Relaxed structures from a DFT study of Ti at the Σ5 (310)[001] symmetric tilt grain boundary in fcc Cu

They can include metastable forms and reference structures, such as a clean host or a free molecule. Learned potentials proposed many of the starting structures, and made any amorphous part.

A bicrystal and its third vector (Cu159Ti, net moment 0.5 μB), relaxed in r2SCAN:
160
Lattice="7.1513 5.6536 0 -7.1513 5.6536 0 0 -0.0001 23.188" pbc="T T T"
Cu 0.901 0.908 -0.001
Cu -4.468 4.722 -0.001
Cu -0.89 4.722 -0.001
Cu 2.686 4.726 -0.001
Cu -2.679 6.56 -0.001
Cu 0.892 6.562 -0.001
Cu 4.472 6.565 -0.001
Cu -0.893 10.38 -0.001
Cu -2.679 3.142 1.143
Cu 0.897 3.141 1.143
Cu -2.679 8.793 1.143
Cu 0.896 8.794 1.143
Cu -0.889 1.414 1.551
Cu -4.465 7.066 1.554
Cu -0.893 7.066 1.554
Cu 2.682 7.068 1.551
Cu -6.255 5.365 2.088
Cu -2.679 5.365 2.09
Cu 0.897 5.365 2.088
Cu 4.472 5.366 2.087
Cu -4.467 3.705 2.691
Cu -0.891 3.705 2.691
Cu 2.683 3.704 2.693
Cu -0.89 9.357 2.693
Cu 0.898 1.962 3.277
Cu -2.679 7.616 3.28
Cu 0.895 7.616 3.277
Cu 4.472 7.615 3.274
Cu -4.465 5.939 3.811
Cu -0.893 5.939 3.811
Cu 2.684 5.94 3.807
Cu 6.26 5.94 3.807
Cu -2.679 4.245 4.37
Cu 0.894 4.246 4.37
Cu 4.472 4.246 4.361
Cu 0.899 9.9 4.37
Cu -0.893 2.547 4.949
Cu 2.686 8.201 4.949
Cu 2.684 2.545 4.952
Cu -0.891 8.199 4.952
Cu 0.897 0.844 5.514
Cu -2.679 6.495 5.52
Cu 0.896 6.498 5.514
Cu 4.472 6.498 5.512
Cu -4.462 4.81 6.071
Cu -0.896 4.81 6.071
Cu 2.691 4.807 6.056
Cu -0.897 10.461 6.056
Cu -2.679 3.109 6.634
Cu 0.894 3.11 6.627
Cu -2.679 8.758 6.624
Cu 0.899 8.763 6.627
Cu -0.897 1.404 7.204
Cu -4.463 7.063 7.212
Cu -0.895 7.063 7.212
Cu 2.69 7.057 7.204
Cu -6.255 5.368 7.757
Cu -2.679 5.373 7.789
Cu 0.897 5.368 7.757
Cu 4.472 5.357 7.772
Cu -4.46 3.688 8.31
Cu -0.899 3.688 8.31
Cu 2.686 3.696 8.296
Cu -0.893 9.349 8.296
Cu 0.888 1.949 8.87
Cu -2.679 7.622 8.908
Cu 0.905 7.602 8.87
Cu 4.472 7.593 8.89
Cu 2.689 5.932 9.481
Cu 6.256 5.932 9.481
Cu -4.462 5.955 9.503
Cu -0.896 5.955 9.503
Cu 0.882 4.259 9.994
Cu 0.911 9.912 9.994
Cu -2.679 4.228 10.055
Cu 4.472 4.234 10.076
Cu -0.88 2.49 10.443
Cu 2.631 2.553 10.438
Cu 2.673 8.143 10.443
Cu -0.838 8.207 10.438
Cu 0.941 0.937 11.593
Cu -4.502 4.695 11.593
Cu -0.856 4.695 11.593
Cu 2.641 4.771 11.593
Ti -2.679 6.623 11.593
Cu 0.852 6.591 11.593
Cu 4.472 6.576 11.593
Cu -0.848 10.425 11.593
Cu -0.88 2.489 12.743
Cu 2.631 2.553 12.748
Cu 2.673 8.143 12.743
Cu -0.838 8.207 12.748
Cu -2.679 4.228 13.131
Cu 4.472 4.234 13.11
Cu 0.882 4.259 13.192
Cu 0.911 9.912 13.192
Cu 2.689 5.932 13.705
Cu 6.256 5.932 13.705
Cu -4.462 5.955 13.683
Cu -0.896 5.955 13.683
Cu 0.888 1.949 14.316
Cu -2.679 7.622 14.278
Cu 0.905 7.602 14.316
Cu 4.472 7.593 14.296
Cu -4.46 3.687 14.877
Cu -0.899 3.687 14.877
Cu 2.686 3.696 14.891
Cu -0.893 9.349 14.891
Cu -6.255 5.368 15.429
Cu -2.679 5.373 15.397
Cu 0.896 5.368 15.429
Cu 4.472 5.357 15.414
Cu -0.897 1.404 15.982
Cu -4.464 7.063 15.974
Cu -0.895 7.063 15.974
Cu 2.69 7.057 15.982
Cu -2.679 3.109 16.552
Cu 0.894 3.11 16.559
Cu -2.679 8.758 16.562
Cu 0.899 8.763 16.559
Cu -4.462 4.81 17.115
Cu -0.897 4.81 17.115
Cu 2.69 4.807 17.13
Cu -0.898 10.461 17.13
Cu 0.897 0.844 17.672
Cu -2.679 6.495 17.666
Cu 0.895 6.498 17.672
Cu 4.472 6.498 17.674
Cu -0.893 2.547 18.237
Cu 2.684 2.545 18.234
Cu -0.891 8.198 18.234
Cu 2.686 8.201 18.237
Cu -2.679 4.245 18.816
Cu 0.894 4.246 18.816
Cu 4.472 4.246 18.825
Cu 0.899 9.9 18.816
Cu -4.465 5.939 19.375
Cu -0.893 5.939 19.375
Cu 2.684 5.94 19.379
Cu 6.26 5.94 19.379
Cu 0.898 1.962 19.909
Cu -2.679 7.616 19.906
Cu 0.895 7.616 19.909
Cu 4.472 7.615 19.912
Cu -4.467 3.705 20.496
Cu -0.891 3.705 20.496
Cu 2.683 3.704 20.493
Cu -0.89 9.357 20.493
Cu -6.255 5.365 21.098
Cu -2.679 5.365 21.096
Cu 0.896 5.365 21.098
Cu 4.472 5.366 21.099
Cu -0.889 1.414 21.636
Cu -4.465 7.066 21.632
Cu -0.893 7.066 21.632
Cu 2.682 7.068 21.636
Cu -2.679 3.142 22.043
Cu 0.898 3.141 22.043
Cu -2.679 8.793 22.043
Cu 0.895 8.794 22.043

A bicrystal and its third vector (Cu79Ti), relaxed in r2SCAN:
80
Lattice="3.5757 5.6536 0.0001 -3.5757 5.6536 0 0.0001 0.0003 23.2071" pbc="T T T"
Cu -0.893 4.724 0.001
Cu 2.685 4.724 0
Cu -2.68 6.562 0.001
Cu 0.896 6.563 0.001
Cu 0.896 3.143 1.144
Cu 0.896 8.796 1.144
Cu -0.892 1.416 1.552
Cu -0.892 7.07 1.552
Cu -2.68 5.367 2.09
Cu 0.896 5.368 2.086
Cu -0.891 3.706 2.693
Cu -0.893 9.359 2.693
Cu 0.896 1.963 3.277
Cu 0.896 7.619 3.279
Cu -0.892 5.943 3.809
Cu 2.684 5.942 3.809
Cu -2.68 4.246 4.367
Cu 0.896 4.252 4.365
Cu -0.891 2.548 4.953
Cu -0.894 8.202 4.953
Cu -2.68 6.496 5.516
Cu 0.896 6.501 5.517
Cu -0.892 4.811 6.062
Cu 2.683 4.811 6.062
Cu 0.896 3.106 6.63
Cu 0.896 8.77 6.624
Cu -0.887 1.406 7.209
Cu -0.897 7.06 7.209
Cu -2.68 5.376 7.775
Cu 0.896 5.358 7.761
Cu -0.891 3.694 8.301
Cu -0.893 9.348 8.301
Cu 0.896 7.617 8.843
Cu 0.896 1.94 8.918
Cu -0.852 5.948 9.504
Cu 2.644 5.948 9.504
Cu 0.896 4.2 10.037
Cu -2.68 4.299 10.016
Cu -0.957 2.534 10.444
Cu -0.826 8.189 10.444
Cu -0.877 4.712 11.604
Cu 2.669 4.713 11.605
Ti -2.678 6.635 11.605
Cu 0.896 6.563 11.604
Cu -0.957 2.534 12.765
Cu -0.826 8.188 12.765
Cu 0.896 4.199 13.172
Cu -2.68 4.299 13.193
Cu -0.852 5.947 13.705
Cu 2.644 5.947 13.705
Cu 0.896 1.94 14.291
Cu 0.896 7.617 14.366
Cu -0.891 3.694 14.908
Cu -0.893 9.347 14.908
Cu -2.679 5.375 15.434
Cu 0.896 5.357 15.448
Cu -0.887 1.406 16.001
Cu -0.896 7.059 16
Cu 0.896 3.106 16.579
Cu 0.896 8.769 16.585
Cu -0.892 4.81 17.147
Cu 2.684 4.81 17.147
Cu -2.679 6.496 17.693
Cu 0.896 6.501 17.692
Cu -0.89 2.548 18.256
Cu -0.893 8.201 18.256
Cu -2.679 4.246 18.842
Cu 0.896 4.252 18.844
Cu -0.892 5.942 19.4
Cu 2.684 5.942 19.4
Cu 0.896 1.963 19.931
Cu 0.896 7.619 19.93
Cu -0.89 3.705 20.516
Cu -0.893 9.359 20.516
Cu -2.68 5.367 21.118
Cu 0.896 5.368 21.123
Cu -0.892 1.416 21.657
Cu -0.892 7.07 21.656
Cu 0.896 3.143 22.065
Cu 0.896 8.797 22.065

A bicrystal and its third vector (Cu39Ti), relaxed in r2SCAN:
40
Lattice="3.5757 0 0 0 5.6536 0.0002 0.0001 0.0008 23.2863" pbc="T T T"
Cu 0.895 0.909 -0.001
Cu 2.683 4.722 -0.001
Cu 0.895 3.141 1.145
Cu 2.683 1.414 1.554
Cu 0.895 5.366 2.086
Cu 2.683 3.703 2.698
Cu 0.895 1.965 3.284
Cu 2.683 0.289 3.815
Cu 0.895 4.253 4.368
Cu 2.683 2.55 4.963
Cu 0.895 0.849 5.526
Cu 2.683 4.816 6.071
Cu 0.895 3.116 6.635
Cu 2.683 1.408 7.222
Cu 0.895 5.369 7.781
Cu 2.683 3.698 8.309
Cu 0.895 1.96 8.896
Cu 2.683 0.296 9.525
Cu 0.895 4.259 10.043
Cu 2.683 2.557 10.463
Ti 0.895 0.981 11.642
Cu 2.683 4.695 11.643
Cu 2.683 2.556 12.822
Cu 0.895 4.258 13.242
Cu 2.683 0.295 13.761
Cu 0.895 1.96 14.39
Cu 2.684 3.699 14.976
Cu 0.896 5.37 15.505
Cu 2.684 1.408 16.063
Cu 0.896 3.117 16.65
Cu 2.684 4.817 17.214
Cu 0.896 0.85 17.759
Cu 2.684 2.551 18.322
Cu 0.896 4.254 18.916
Cu 2.684 0.29 19.47
Cu 0.896 1.966 20
Cu 2.684 3.704 20.587
Cu 0.896 5.368 21.199
Cu 2.683 1.416 21.73
Cu 0.896 3.142 22.14
